Relaxed structures: GaP/ZnS on GaP(110)

Each layer is strained to the substrate's lattice, and an alloy is one quasirandom cell.

Bulk ZnS, strained in its (110) plane (ZnS), relaxed in r2SCAN+rVV10:
{"group": "Imm2", "cell": {"a": 3.765, "b": 3.843, "c": 5.435}, "sites": [["S", "2b", 0, 0.5, 0.4982], ["Zn", "2a", 0, 0, 0.2518]]}

A superlattice of the two layers (8 Ga, 8 P, 8 S and 8 Zn atoms), relaxed in r2SCAN:
32
Lattice="3.8431 0 0 0 5.435 0 0 0 30.4318" pbc="T T T"
Ga 0 0.007 1.025
P 1.922 4.117 0.954
P 0 1.441 2.883
Ga 1.922 2.801 2.89
Ga 0 0.074 4.803
P 1.922 4.15 4.814
P 0 1.433 6.722
Ga 1.922 2.79 6.732
Ga 0 0.073 8.64
P 1.921 4.151 8.65
P 0 1.432 10.558
Ga 1.922 2.791 10.569
Ga 0 0.083 12.482
P 1.922 4.158 12.489
Ga 1.922 2.725 14.348
P 0 1.4 14.418
S 1.922 4.033 16.311
Zn 0 5.422 16.26
S 0 1.291 18.206
Zn 1.922 2.626 18.191
S 1.922 4.013 20.069
Zn 0 5.352 20.084
S 0 1.296 21.966
Zn 1.922 2.637 21.955
S 1.922 4.013 23.839
Zn 0 5.354 23.85
S 0 1.295 25.736
Zn 1.922 2.634 25.721
S 1.922 4.008 27.599
Zn 0 5.343 27.613
S 0 1.315 29.493
Zn 1.922 2.703 29.544
